Relaxed surfaces of PbSnO3 (R-3)

Miller indices refer to the conventional cell with roughly a = 5.4 Å, c = 19.1 Å. A slab's termination, or an adsorbate's site, needn't be the most stable one. Unless it was free, the lattice is the bulk crystal's, which may come from another functional.

A (0001) slab (12 O, 4 Pb and 4 Sn atoms), relaxed in r2SCAN+rVV10:
20
Lattice="5.4347 0 0 -2.7174 4.7066 0 0 0 25.2987" pbc="T T F"
Pb 0 0 7.212
O 3.484 0.003 8.329
O 0.978 1.688 8.329
O 3.69 3.015 8.329
Sn 0 3.138 9.434
Sn 2.717 1.569 9.45
O -0.988 1.72 10.569
O 1.722 2.991 10.569
O -0.734 4.702 10.569
Pb 0 0 11.672
Pb 0 3.138 13.626
O 3.713 0.147 14.73
O 0.988 1.418 14.73
O 3.451 3.142 14.73
Sn 2.717 1.569 15.848
Sn 0 0 15.865
O 1.744 0.122 16.97
O 4.457 1.45 16.97
O 1.951 3.135 16.97
Pb 0 3.138 18.086
